Relaxed surfaces of HfZr (P-6m2)

Miller indices refer to the conventional cell with roughly a = 3.2 Å, c = 5.1 Å. A slab's termination, or an adsorbate's site, needn't be the most stable one. Unless it was free, the lattice is the bulk crystal's, which may come from another functional.

A (0001) slab with Zr beyond the crystal's formula (2 Hf and 3 Zr atoms), relaxed in r2SCAN:
5
Lattice="3.2202 0 0 -1.6101 2.7888 0 0 0 25.2082" pbc="T T F"
Zr 0 1.859 7.603
Hf 0 0 9.995
Zr 0 1.859 12.604
Hf 0 0 15.213
Zr 0 1.859 17.605

A (0001) slab with Zr3 beyond the crystal's formula (1 Hf and 4 Zr atoms), relaxed in r2SCAN:
5
Lattice="3.2202 0 0 -1.6101 2.7888 0 0 0 25.2082" pbc="T T F"
Zr -1.609 2.788 7.577
Zr 0.004 1.86 10.009
Hf 0 0 12.604
Zr -0.004 1.86 15.199
Zr 1.609 2.788 17.631

A (0001) slab with Zr2 beyond the crystal's formula (4 Hf and 6 Zr atoms), relaxed in r2SCAN:
10
Lattice="3.2202 0 0 0 5.5775 0 0 0 25.2082" pbc="T T F"
Zr 0 0.018 7.567
Hf 1.61 2.767 7.618
Zr 0 1.859 10.016
Zr 1.61 4.649 9.993
Hf 1.61 2.797 12.604
Hf 0 5.57 12.604
Zr 0 1.859 15.192
Zr 1.61 4.649 15.215
Zr 0 0.018 17.642
Hf 1.61 2.767 17.59
